Relaxed structures from a DFT study of these cases:
- H2 adsorbed on methylated amorphous SiO2 (a model of SiOCH), with 2.8 Si-CH3 and 1.4 OH per nm², carrying the product of O-H* + Ru(cymene)(chd) → O-Ru(cymene)(chd·H)*
- the reaction Ru(cymene)(chd·H)* + H2 → RuH(cymene)* + chd·H2 on methylated amorphous SiO2 (a model of SiOCH), with 2.8 Si-CH3 and 1.4 OH per nm², carrying the product of O-H* + Ru(cymene)(chd) → O-Ru(cymene)(chd·H)*
- the reaction Ru(cymene)(chd·H)* + H2 → RuH(cymene)(chd·H)* + H* (with that H on an atom that held the fragment) on methylated amorphous SiO2 (a model of SiOCH), with 2.8 Si-CH3 and 1.4 OH per nm², carrying the product of O-H* + Ru(cymene)(chd) → O-Ru(cymene)(chd·H)*
- the reaction Ru(cymene)(chd·H)* + H2 → Ru(chd·H)(H2)* + cymene (with further changes of bonds) on methylated amorphous SiO2 (a model of SiOCH), with 2.8 Si-CH3 and 1.4 OH per nm², carrying the product of O-H* + Ru(cymene)(chd) → O-Ru(cymene)(chd·H)*

They can include metastable forms and reference structures, such as a clean host or a free molecule. Learned potentials proposed many of the starting structures, and made any amorphous part.

A slab (C20H44O56RuSi29), relaxed in r2SCAN+rVV10 with the first 34 atoms held:
150
Lattice="12.0481 0 0 -0.1842 12.0409 0 0 0 30" pbc="T T F"
H 6.495 8.504 6
H 1.397 2.37 6.221
H 5.891 4.253 6.189
H 11.44 11.547 6.236
O 0.269 11.59 6.618
O 0.771 2.226 6.933
O 8.161 3.645 7.092
H 10.634 4.226 7.212
Si 6.606 3.958 7.436
Si 6.571 8.685 7.449
Si 0.771 0.764 7.654
O 7.192 10.182 7.744
H 2.94 4.14 7.884
Si 9.444 3.98 8.027
O 5.941 2.668 8.148
O 7.549 7.546 8.092
O 5.076 8.57 8.086
O 2.237 0.405 8.21
O 6.488 5.182 8.481
O 9.145 0.083 8.704
O 11.695 0.874 8.784
O 9.067 5.368 8.81
O 3.884 10.753 8.875
O 9.703 2.679 8.951
Si 7.654 6.183 8.968
Si 7.948 10.878 9
Si 3.326 0.06 9.346
Si 10.2 1.178 9.301
Si 4.285 9.267 9.312
O 8.806 9.659 9.647
O 2.968 8.441 9.835
O 6.863 11.426 10.101
O 5.329 9.28 10.562
O 2.308 11.819 10.685
Si 3.021 4.291 9.333
O 3.037 5.889 9.449
O 4.479 1.159 9.664
Si 5.377 2.509 9.673
O 4.386 3.734 9.997
O 1.803 3.615 10.167
O 7.292 6.475 10.506
Si 2.859 7.014 10.561
O 6.56 2.626 10.8
O 10.321 1.077 10.909
Si 9.186 9.487 11.22
O 1.412 6.776 11.254
O 10.645 10.071 11.503
O 11.739 3.207 11.578
O 4.138 7.022 11.573
Si 1.304 3.304 11.681
O 9.018 7.965 11.72
Si 7.076 11.466 11.714
O 9.068 3.123 11.93
Si 7.67 7.09 11.938
Si 4.972 8.389 11.909
Si 10.487 2.273 11.996
Si 7.592 2.401 12.041
Si 2.002 0.3 12.126
O 7.932 0.833 12.063
O 8.13 10.325 12.102
O 2.013 1.934 12.223
O 0.297 11.883 12.321
O 6.409 7.959 12.516
O 1.662 4.576 12.66
Si 1.133 6.122 12.715
O 5.832 11.291 12.735
Si 11.42 10.657 12.795
O 3.989 9.224 12.876
O 7.964 5.931 12.998
O 0.325 9.407 13.204
O 2.731 11.581 13.226
O 11.65 6.17 13.262
O 10.797 1.783 13.493
O 7.046 2.747 13.528
O 1.897 7.167 13.716
H 9.209 3.892 13.806
Si 3.352 10.265 13.939
O 10.429 11.241 13.943
Si 1.122 8.503 14.276
Si 5.941 11.255 14.396
Si 8.443 5.799 14.546
H 7.073 9.125 14.526
Si 10.374 0.698 14.659
O 9.113 4.316 14.671
H 8.248 10.417 14.724
O 8.77 1.024 14.821
Si 11.225 6.545 14.821
Si 7.377 1.865 14.898
O 9.638 6.879 14.858
O 2.266 9.476 14.866
O 4.508 10.723 14.947
O 6.224 0.719 14.954
C 7.241 10.099 14.987
H 1.201 0.949 15.067
H 2.942 0.936 15.3
O -0.012 7.915 15.273
H 6.151 5.606 15.393
H 1.834 3.22 15.553
H 11.46 4.245 15.592
C 7.051 6.142 15.696
H 6.828 7.211 15.674
C 1.988 1.085 15.812
O 11.141 0.826 16.023
C 11.744 5.224 15.97
H 0.78 5.251 16.102
H 7.158 9.989 16.07
H 6.365 3.569 16.323
C 1.945 2.505 16.372
C 7.161 2.836 16.445
H 9.589 10.05 16.509
H 7.291 5.87 16.725
H 2.24 11.163 16.737
H 8.07 3.347 16.753
C 1.892 0.05 16.909
H 8.386 0.137 16.921
H 2.911 2.708 16.851
H 11.922 2.737 16.924
H 11.285 5.349 16.954
H 11.633 8.826 17.081
H 6.851 2.148 17.233
H 2.19 9.171 17.35
C 0.846 2.696 17.414
C 10.094 10.274 17.441
Ru 11.705 11.825 17.742
H 1.348 7.691 17.805
C 11.274 9.591 17.751
H 0.984 3.648 17.937
C 8.253 11.943 17.981
C 1.765 0.493 18.249
C 1.954 8.516 18.187
H 7.414 11.281 18.219
C 9.546 11.278 18.31
C 0.87 1.583 18.427
H 8.317 0.824 18.548
H 10.155 2.677 18.514
H 2.887 8.09 18.559
H 9.795 3.18 18.929
C -0.009 9.992 18.88
H 2.003 11.99 19.087
C 1.235 9.251 19.312
H 0.612 1.851 19.45
C 10.257 11.626 19.463
H 1.925 9.985 19.745
C 11.52 11.031 19.714
H 0.145 7.524 20.041
H 10.061 0.362 20.116
C 0.847 8.267 20.425
H 0.062 11.365 20.562
H 1.73 7.74 20.791
H 0.374 8.775 21.267

A slab (C20H44O56RuSi29), relaxed in r2SCAN+rVV10 with the first 34 atoms held:
150
Lattice="12.0481 0 0 -0.1842 12.0409 0 0 0 30" pbc="T T F"
H 6.495 8.504 6
H 1.397 2.37 6.221
H 5.891 4.253 6.189
H 11.44 11.547 6.236
O 0.269 11.59 6.618
O 0.771 2.226 6.933
O 8.161 3.645 7.092
H 10.634 4.226 7.212
Si 6.606 3.958 7.436
Si 6.571 8.685 7.449
Si 0.771 0.764 7.654
O 7.192 10.182 7.744
H 2.94 4.14 7.884
Si 9.444 3.98 8.027
O 5.941 2.668 8.148
O 7.549 7.546 8.092
O 5.076 8.57 8.086
O 2.237 0.405 8.21
O 6.488 5.182 8.481
O 9.145 0.083 8.704
O 11.695 0.874 8.784
O 9.067 5.368 8.81
O 3.884 10.753 8.875
O 9.703 2.679 8.951
Si 7.654 6.183 8.968
Si 7.948 10.878 9
Si 3.326 0.06 9.346
Si 10.2 1.178 9.301
Si 4.285 9.267 9.312
O 8.806 9.659 9.647
O 2.968 8.441 9.835
O 6.863 11.426 10.101
O 5.329 9.28 10.562
O 2.308 11.819 10.685
Si 3.019 4.294 9.332
O 3.044 5.891 9.453
O 4.479 1.158 9.663
Si 5.374 2.51 9.673
O 4.381 3.733 9.996
O 1.797 3.62 10.165
O 7.293 6.475 10.51
Si 2.867 7.017 10.565
O 6.545 2.63 10.814
O 10.316 1.072 10.906
Si 9.203 9.475 11.21
O 1.419 6.784 11.254
O 10.685 10.018 11.452
O 11.725 3.219 11.564
O 4.142 7.03 11.58
Si 1.291 3.311 11.676
O 9.014 7.961 11.724
Si 7.09 11.457 11.715
O 9.054 3.13 11.909
Si 7.661 7.096 11.946
Si 4.966 8.404 11.918
Si 10.472 2.284 11.971
Si 7.581 2.403 12.048
Si 2.004 0.3 12.129
O 7.922 0.837 12.063
O 8.175 10.342 12.094
O 1.988 1.935 12.219
O 0.306 11.855 12.312
O 6.405 7.976 12.523
O 1.644 4.58 12.657
Si 1.134 6.134 12.712
O 5.859 11.253 12.746
Si 11.435 10.615 12.752
O 3.963 9.242 12.866
O 7.954 5.944 13.017
O 11.647 6.214 13.239
O 0.323 9.379 13.22
O 2.728 11.61 13.258
O 10.775 1.772 13.459
O 7.068 2.743 13.551
O 1.909 7.159 13.727
H 9.206 3.878 13.757
O 10.395 11.199 13.854
Si 3.345 10.276 13.953
Si 1.127 8.487 14.301
Si 5.958 11.24 14.41
Si 10.347 0.643 14.566
O 9.163 4.299 14.627
Si 8.466 5.773 14.551
H 8.263 10.354 14.668
O 8.764 0.958 14.805
Si 11.247 6.528 14.822
H 7.032 9.102 14.787
O 6.207 0.719 14.942
Si 7.392 1.829 14.906
O 9.658 6.847 14.89
O 2.256 9.487 14.881
O 4.522 10.701 14.95
C 7.272 10.132 15.055
H 11.691 4.183 15.27
O 0.005 7.89 15.308
H 6.211 5.459 15.448
H 1.617 0.556 15.509
C 7.085 6.046 15.733
H 6.801 7.1 15.722
C 11.798 5.104 15.843
O 11.173 0.749 15.906
H 2.164 2.86 16.03
H 0.797 5.216 16.132
H 7.296 10.211 16.145
H 3.206 0.532 16.237
H 11.528 10.316 16.321
C 2.151 0.738 16.445
C 7.28 2.741 16.498
H 6.386 3.363 16.544
H 10.714 10.282 16.55
H 11.908 2.581 16.743
H 8.156 3.353 16.692
H 11.205 4.982 16.75
H 7.361 5.784 16.756
C 1.988 2.196 16.88
H 7.195 1.986 17.284
H 1.686 8.575 17.274
C 0.627 2.49 17.512
Ru 11.441 11.593 17.498
C 1.496 11.825 17.527
H 2.764 2.411 17.624
H 2.048 10.894 17.617
H -0.008 6.752 17.834
H 9.733 7.305 17.838
H 0.668 3.45 18.038
H 2.359 7.137 18.049
H 7.954 8.996 18.08
C 1.693 7.99 18.192
C 9.99 8.291 18.212
C 8.969 9.258 18.362
C 0.244 1.429 18.503
C 11.287 8.579 18.546
C 0.295 7.503 18.566
C 1.091 0.328 18.722
H 8.526 0.424 18.79
H 7.163 11.146 18.766
C 9.21 10.498 18.913
H 2.127 8.607 18.983
C 11.608 9.9 19.005
C 8.109 11.476 19.195
H 11.64 1.734 19.319
C 10.555 10.833 19.285
H 0.507 10.003 19.52
H 0.992 11.886 19.688
C 0.319 6.826 19.944
H 1.062 6.025 19.961
H 10.696 11.61 20.032
H 11.393 6.403 20.193
H 7.965 11.599 20.273
H 0.582 7.548 20.722

A slab (C20H42O56RuSi29), relaxed in r2SCAN+rVV10 with the first 34 atoms held:
148
Lattice="12.0481 0 0 -0.1842 12.0409 0 0 0 30" pbc="T T F"
H 6.495 8.504 6
H 1.397 2.37 6.221
H 5.891 4.253 6.189
H 11.44 11.547 6.236
O 0.269 11.59 6.618
O 0.771 2.226 6.933
O 8.161 3.645 7.092
H 10.634 4.226 7.212
Si 6.606 3.958 7.436
Si 6.571 8.685 7.449
Si 0.771 0.764 7.654
O 7.192 10.182 7.744
H 2.94 4.14 7.884
Si 9.444 3.98 8.027
O 5.941 2.668 8.148
O 7.549 7.546 8.092
O 5.076 8.57 8.086
O 2.237 0.405 8.21
O 6.488 5.182 8.481
O 9.145 0.083 8.704
O 11.695 0.874 8.784
O 9.067 5.368 8.81
O 3.884 10.753 8.875
O 9.703 2.679 8.951
Si 7.654 6.183 8.968
Si 7.948 10.878 9
Si 3.326 0.06 9.346
Si 10.2 1.178 9.301
Si 4.285 9.267 9.312
O 8.806 9.659 9.647
O 2.968 8.441 9.835
O 6.863 11.426 10.101
O 5.329 9.28 10.562
O 2.308 11.819 10.685
Si 3.014 4.305 9.339
O 2.973 5.898 9.502
O 4.471 1.168 9.664
Si 5.373 2.516 9.675
O 4.392 3.755 9.987
O 1.81 3.607 10.173
O 7.286 6.478 10.504
Si 2.827 7.035 10.612
O 6.544 2.617 10.821
O 10.35 1.088 10.904
Si 9.213 9.481 11.208
O 1.406 6.804 11.378
O 10.689 10.043 11.455
O 11.748 3.258 11.578
O 4.129 7.039 11.597
Si 1.315 3.327 11.692
O 9.028 7.961 11.706
Si 7.113 11.47 11.71
O 9.072 3.156 11.845
Si 7.67 7.1 11.931
Si 4.973 8.404 11.916
Si 10.488 2.317 11.954
Si 7.621 2.408 12.028
Si 2.025 0.313 12.13
O 7.972 0.839 12.059
O 8.173 10.333 12.092
O 2.008 1.946 12.222
O 0.332 11.871 12.348
O 6.416 7.976 12.515
O 1.706 4.579 12.686
O 5.884 11.286 12.743
Si 11.432 10.641 12.763
Si 1.178 6.121 12.851
O 3.994 9.253 12.874
O 7.962 5.941 12.994
O 0.323 9.392 13.209
O 2.803 11.643 13.221
O 10.757 1.82 13.449
O 7.155 2.739 13.545
O 11.755 6.063 13.562
O 1.938 7.21 13.812
O 10.37 11.242 13.835
H 9.331 3.972 13.911
Si 3.394 10.315 13.94
Si 1.147 8.56 14.32
Si 6.019 11.241 14.401
Si 8.468 5.898 14.538
Si 10.447 0.687 14.594
H 7.169 9.117 14.562
H 2.482 2.564 14.731
O 9.171 4.435 14.743
H 8.332 10.418 14.748
O 9.631 7.033 14.772
Si 7.461 1.869 14.927
O 2.278 9.572 14.867
O 4.58 10.717 14.942
O 6.329 0.702 14.963
O 8.885 1.062 14.984
Si 11.199 6.67 15.007
C 7.324 10.101 15.005
H 1.708 0.322 15.324
H 6.173 5.738 15.398
O 0.017 8.032 15.357
H 0.235 2.778 15.615
C 7.088 6.247 15.703
H 6.887 7.319 15.709
H 3.396 0.449 15.809
O 11.478 0.715 15.771
C 2.348 2.326 15.788
C 2.391 0.823 16.012
H 6.372 3.688 16.08
H 7.232 10.008 16.091
H 3.192 2.773 16.328
C 1.059 2.953 16.31
C 7.1 2.936 16.384
H 1.206 4.032 16.364
H 11.002 4.646 16.459
C 11.339 5.674 16.553
H 7.328 5.946 16.724
H 7.978 3.445 16.774
H 0.299 5.7 16.964
H 9.275 10.92 16.955
H 6.641 2.341 17.172
H 11.271 9.49 17.217
H 10.686 6.185 17.271
H 1.916 9.572 17.271
C 2.039 0.495 17.44
H 8.1 0.734 17.558
C 0.723 2.47 17.706
H 0.983 8.157 17.749
Ru 11.938 0.363 17.782
C 9.929 11.094 17.803
C 11.084 10.278 17.935
H 2.407 11.717 17.893
C 1.691 8.907 18.104
C 1.584 1.526 18.312
H 0.208 3.176 18.354
H 2.609 8.388 18.385
C 8.552 0.905 18.532
C 9.826 0.144 18.646
H 8.71 1.976 18.657
C -0.049 10.544 18.986
H 7.838 0.579 19.296
C 1.137 9.665 19.3
H 1.767 1.507 19.381
C 10.823 0.48 19.608
H 1.923 10.321 19.694
C 11.746 11.658 19.827
H -0.06 8.029 20.071
H 10.695 1.359 20.232
C 0.735 8.694 20.418
H 0.426 11.904 20.593
H 1.589 8.077 20.706
H 0.375 9.22 21.303

A slab (C14H34O56RuSi29), relaxed in r2SCAN+rVV10 with the first 34 atoms held:
134
Lattice="12.0481 0 0 -0.1842 12.0409 0 0 0 30" pbc="T T F"
H 6.495 8.504 6
H 1.397 2.37 6.221
H 5.891 4.253 6.189
H 11.44 11.547 6.236
O 0.269 11.59 6.618
O 0.771 2.226 6.933
O 8.161 3.645 7.092
H 10.634 4.226 7.212
Si 6.606 3.958 7.436
Si 6.571 8.685 7.449
Si 0.771 0.764 7.654
O 7.192 10.182 7.744
H 2.94 4.14 7.884
Si 9.444 3.98 8.027
O 5.941 2.668 8.148
O 7.549 7.546 8.092
O 5.076 8.57 8.086
O 2.237 0.405 8.21
O 6.488 5.182 8.481
O 9.145 0.083 8.704
O 11.695 0.874 8.784
O 9.067 5.368 8.81
O 3.884 10.753 8.875
O 9.703 2.679 8.951
Si 7.654 6.183 8.968
Si 7.948 10.878 9
Si 3.326 0.06 9.346
Si 10.2 1.178 9.301
Si 4.285 9.267 9.312
O 8.806 9.659 9.647
O 2.968 8.441 9.835
O 6.863 11.426 10.101
O 5.329 9.28 10.562
O 2.308 11.819 10.685
Si 3.016 4.299 9.331
O 3.017 5.894 9.465
O 4.473 1.164 9.661
Si 5.368 2.514 9.672
O 4.384 3.745 9.99
O 1.802 3.606 10.154
O 7.309 6.459 10.519
Si 2.85 7.023 10.577
O 6.528 2.624 10.822
O 10.323 1.085 10.901
Si 9.204 9.48 11.211
O 1.408 6.789 11.287
O 11.722 3.262 11.533
O 10.686 10.018 11.467
O 4.134 7.033 11.584
Si 1.291 3.316 11.666
O 9.022 7.966 11.718
Si 7.096 11.468 11.715
O 9.035 3.162 11.85
Si 10.46 2.334 11.923
Si 4.974 8.398 11.916
Si 7.583 2.412 12.041
Si 7.68 7.089 11.953
Si 1.998 0.297 12.129
O 7.937 0.846 12.063
O 8.172 10.344 12.094
O 1.964 1.931 12.213
O 0.311 11.833 12.325
O 6.411 7.959 12.517
O 1.678 4.574 12.651
O 5.866 11.275 12.75
Si 1.158 6.123 12.75
Si 11.423 10.61 12.778
O 3.987 9.249 12.872
O 8.012 5.968 13.045
O 0.274 9.361 13.284
O 2.732 11.62 13.258
O 10.739 1.827 13.407
O 11.699 6.141 13.36
O 7.1 2.753 13.554
O 1.934 7.176 13.737
H 9.241 3.873 13.764
O 10.374 11.235 13.849
Si 3.359 10.286 13.946
Si 1.136 8.485 14.335
Si 5.968 11.256 14.415
Si 10.362 0.696 14.516
O 9.203 4.288 14.635
Si 8.519 5.771 14.58
H 7.056 9.115 14.703
H 8.27 10.389 14.73
O 6.238 0.733 14.947
O 8.801 0.996 14.855
Si 7.416 1.852 14.921
Si 11.312 6.487 14.941
O 2.27 9.503 14.878
O 9.722 6.812 14.976
O 4.52 10.74 14.951
C 7.265 10.127 15.053
H 1.815 1.993 15.291
O 0.077 7.861 15.392
H 3.025 3.27 15.48
H 6.256 5.441 15.454
H 3.516 1.587 15.602
O 11.367 0.857 15.727
H 11.488 4.162 15.747
C 7.122 6.037 15.744
H 6.831 7.09 15.723
C 2.712 2.288 15.841
H 0.917 5.098 16.054
C 11.872 5.134 16.058
H 7.237 10.13 16.145
H 2.441 11.759 16.418
C 7.283 2.763 16.509
H 6.371 3.356 16.564
H 8.142 3.4 16.698
H 7.393 5.787 16.77
H 11.551 5.323 17.085
H 1.121 9.818 17.214
H 7.235 2.003 17.294
C 2.437 2.344 17.341
C 1.843 11.867 17.313
Ru 11.815 0.162 17.498
H 1.695 3.133 17.52
H 10.068 11.837 17.737
H 4.093 3.664 17.806
C 1.079 10.745 17.774
C 1.835 1.075 17.888
H 4.475 1.943 17.958
C 3.703 2.697 18.13
H 11.364 8.917 18.616
C 0.891 1.152 18.976
C 0.292 10.784 18.965
H 3.509 2.748 19.203
H 0.632 2.131 19.367
C 11.639 9.558 19.454
C 0.315 0.002 19.583
H 10.735 9.815 20.004
H 0.247 8.986 20.117
H 11.679 0.115 20.414

A slab (C14H34O56RuSi29), relaxed in r2SCAN+rVV10 with the first 34 atoms held:
134
Lattice="12.0481 0 0 -0.1842 12.0409 0 0 0 30" pbc="T T F"
H 6.495 8.504 6
H 1.397 2.37 6.221
H 5.891 4.253 6.189
H 11.44 11.547 6.236
O 0.269 11.59 6.618
O 0.771 2.226 6.933
O 8.161 3.645 7.092
H 10.634 4.226 7.212
Si 6.606 3.958 7.436
Si 6.571 8.685 7.449
Si 0.771 0.764 7.654
O 7.192 10.182 7.744
H 2.94 4.14 7.884
Si 9.444 3.98 8.027
O 5.941 2.668 8.148
O 7.549 7.546 8.092
O 5.076 8.57 8.086
O 2.237 0.405 8.21
O 6.488 5.182 8.481
O 9.145 0.083 8.704
O 11.695 0.874 8.784
O 9.067 5.368 8.81
O 3.884 10.753 8.875
O 9.703 2.679 8.951
Si 7.654 6.183 8.968
Si 7.948 10.878 9
Si 3.326 0.06 9.346
Si 10.2 1.178 9.301
Si 4.285 9.267 9.312
O 8.806 9.659 9.647
O 2.968 8.441 9.835
O 6.863 11.426 10.101
O 5.329 9.28 10.562
O 2.308 11.819 10.685
Si 3.014 4.297 9.331
O 3.009 5.892 9.47
O 4.473 1.164 9.663
Si 5.367 2.515 9.671
O 4.382 3.746 9.99
O 1.801 3.597 10.152
O 7.304 6.462 10.516
Si 2.846 7.024 10.58
O 6.532 2.631 10.815
O 10.327 1.087 10.902
Si 9.205 9.481 11.211
O 1.404 6.793 11.29
O 11.725 3.26 11.542
O 10.687 10.015 11.473
O 4.132 7.033 11.585
Si 1.294 3.314 11.666
O 9.021 7.965 11.716
Si 7.097 11.471 11.715
Si 10.465 2.328 11.933
O 9.041 3.16 11.867
Si 7.678 7.091 11.949
Si 4.975 8.396 11.914
O 7.942 0.85 12.048
Si 7.582 2.414 12.037
Si 1.999 0.293 12.131
O 8.169 10.344 12.094
O 1.965 1.927 12.215
O 0.314 11.824 12.335
O 6.411 7.96 12.517
O 1.686 4.575 12.643
Si 1.155 6.122 12.753
Si 11.422 10.604 12.788
O 5.87 11.294 12.756
O 3.997 9.255 12.868
O 8.006 5.963 13.032
O 0.266 9.354 13.302
O 2.734 11.617 13.261
O 10.752 1.819 13.419
O 11.696 6.119 13.362
O 7.075 2.749 13.543
H 9.232 3.884 13.743
O 1.925 7.172 13.742
O 10.363 11.24 13.84
Si 3.358 10.279 13.946
Si 1.128 8.48 14.356
Si 5.963 11.271 14.42
Si 10.336 0.689 14.517
O 9.179 4.282 14.622
Si 8.507 5.77 14.57
H 7.029 9.127 14.719
H 8.263 10.381 14.723
O 8.764 0.973 14.809
Si 7.401 1.857 14.911
Si 11.3 6.471 14.94
O 2.287 9.479 14.876
O 6.21 0.749 14.967
O 9.712 6.808 14.963
O 4.519 10.739 14.952
C 7.258 10.139 15.058
H 3.104 1.837 15.156
H 1.413 2.368 15.209
H 2.728 3.553 15.192
H 6.224 5.486 15.411
O 0.077 7.829 15.402
C 2.419 2.578 15.576
C 7.103 6.053 15.722
H 6.84 7.113 15.709
O 11.218 0.904 15.821
H 11.44 4.146 15.773
H 0.874 5.075 16.078
C 11.83 5.119 16.072
H 11.738 10.534 16.135
H 7.238 10.149 16.151
H 3.224 0.015 16.432
C 7.347 2.776 16.499
H 6.521 3.482 16.548
H 8.279 3.302 16.687
H 7.352 5.784 16.749
Ru 0.21 11.855 16.903
C 2.463 2.577 17.106
H 11.503 5.328 17.094
C 2.479 0.023 17.22
H 4.57 2.089 17.248
H 4.228 3.821 17.231
H 7.197 2.034 17.288
H 2.328 9.909 17.39
H 1.798 3.368 17.47
C 3.881 2.857 17.608
C 1.964 1.283 17.693
C 1.9 10.822 17.781
H 0.414 8.685 18.417
C 0.923 1.242 18.614
H 3.928 2.877 18.698
C 0.806 10.772 18.67
H 0.421 2.158 18.904
C 0.179 12.017 18.992
C 0.247 9.471 19.152
H 11.222 9.552 19.328
H 11.314 11.997 19.577
H 0.723 9.176 20.092

A slab (C20H44O56RuSi29), relaxed in r2SCAN+rVV10 with the first 34 atoms held:
150
Lattice="12.0481 0 0 -0.1842 12.0409 0 0 0 30" pbc="T T F"
H 6.495 8.504 6
H 1.397 2.37 6.221
H 5.891 4.253 6.189
H 11.44 11.547 6.236
O 0.269 11.59 6.618
O 0.771 2.226 6.933
O 8.161 3.645 7.092
H 10.634 4.226 7.212
Si 6.606 3.958 7.436
Si 6.571 8.685 7.449
Si 0.771 0.764 7.654
O 7.192 10.182 7.744
H 2.94 4.14 7.884
Si 9.444 3.98 8.027
O 5.941 2.668 8.148
O 7.549 7.546 8.092
O 5.076 8.57 8.086
O 2.237 0.405 8.21
O 6.488 5.182 8.481
O 9.145 0.083 8.704
O 11.695 0.874 8.784
O 9.067 5.368 8.81
O 3.884 10.753 8.875
O 9.703 2.679 8.951
Si 7.654 6.183 8.968
Si 7.948 10.878 9
Si 3.326 0.06 9.346
Si 10.2 1.178 9.301
Si 4.285 9.267 9.312
O 8.806 9.659 9.647
O 2.968 8.441 9.835
O 6.863 11.426 10.101
O 5.329 9.28 10.562
O 2.308 11.819 10.685
Si 3.029 4.291 9.33
O 3.063 5.889 9.434
O 4.479 1.156 9.661
Si 5.377 2.504 9.672
O 4.39 3.73 9.999
O 1.807 3.62 10.162
O 7.296 6.467 10.509
Si 2.868 7.009 10.548
O 6.554 2.605 10.804
O 10.32 1.08 10.909
O 1.41 6.763 11.213
Si 9.178 9.487 11.224
O 10.626 10.085 11.531
O 11.734 3.216 11.555
O 4.137 7.02 11.571
Si 1.299 3.306 11.672
O 9.018 7.963 11.719
Si 7.07 11.466 11.714
O 9.052 3.134 11.898
Si 7.672 7.085 11.942
Si 4.97 8.387 11.909
Si 10.473 2.295 11.975
Si 7.591 2.393 12.04
Si 1.993 0.296 12.126
O 7.943 0.825 12.078
O 8.11 10.312 12.103
O 2.001 1.933 12.217
O 0.287 11.885 12.329
O 6.406 7.95 12.514
O 1.651 4.58 12.65
Si 1.124 6.128 12.677
O 5.819 11.301 12.728
Si 11.396 10.677 12.825
O 3.99 9.222 12.879
O 7.973 5.935 13.012
O 11.636 6.196 13.205
O 2.715 11.569 13.227
O 0.275 9.42 13.265
O 10.761 1.829 13.48
O 7.056 2.737 13.53
O 1.89 7.178 13.67
H 9.194 3.874 13.853
Si 3.342 10.257 13.943
O 10.41 11.29 13.965
Si 1.112 8.489 14.282
Si 5.933 11.252 14.389
H 7.033 9.11 14.516
Si 8.44 5.802 14.564
Si 10.385 0.758 14.669
O 9.071 4.303 14.711
H 8.233 10.378 14.701
Si 11.245 6.497 14.789
O 8.786 1.069 14.917
Si 7.367 1.875 14.919
O 9.665 6.849 14.874
O 2.263 9.457 14.871
O 4.498 10.728 14.946
O 6.236 0.709 14.955
C 7.222 10.082 14.971
H 1.328 0.925 15.132
H 11.581 4.142 15.316
O 0.017 7.845 15.291
H 3.061 0.825 15.418
H 6.134 5.708 15.393
H 2.075 3.165 15.615
C 7.059 6.189 15.712
H 6.893 7.268 15.716
C 11.789 5.088 15.817
C 2.1 1.027 15.898
O 11.243 0.934 15.975
H 0.815 5.157 15.999
H 7.141 9.975 16.056
H 6.239 3.601 16.198
C 2.109 2.453 16.444
C 7.032 2.886 16.421
H 10.836 9.221 16.496
H 9.07 10.942 16.596
H 7.278 5.881 16.735
H 7.901 3.431 16.782
H 11.287 5.066 16.784
H 0.028 2.789 16.887
H 2.221 11.095 16.867
C 1.912 0.011 17.003
H 3.06 2.61 16.969
H 6.662 2.229 17.209
H 1.111 8.725 17.281
C 0.97 2.712 17.427
C 10.758 9.867 17.358
C 9.731 10.818 17.443
H 8.719 1.264 17.587
Ru 11.663 11.897 17.716
H 1.125 3.666 17.944
H 11.334 7.202 18.023
C 1.737 0.481 18.329
C 0.778 8.762 18.32
C 11.747 9.818 18.39
C 8.68 0.703 18.519
C 0.893 1.615 18.455
H 0.872 6.602 18.523
C 9.582 11.722 18.532
H 7.693 0.234 18.586
H 10.402 3.454 18.577
C 0.147 7.407 18.66
H 10.131 3.969 19.04
H 2.723 8.214 19.044
H 2.491 9.955 18.956
C 1.997 9.014 19.198
H 1.899 11.97 19.194
H 8.783 1.404 19.347
H 0.609 1.911 19.462
C 11.579 10.672 19.517
C 10.537 11.631 19.571
H 11.858 7.392 19.701
H 1.741 9.016 20.261
H 0.273 10.665 20.306
H 10.672 0.283 20.404
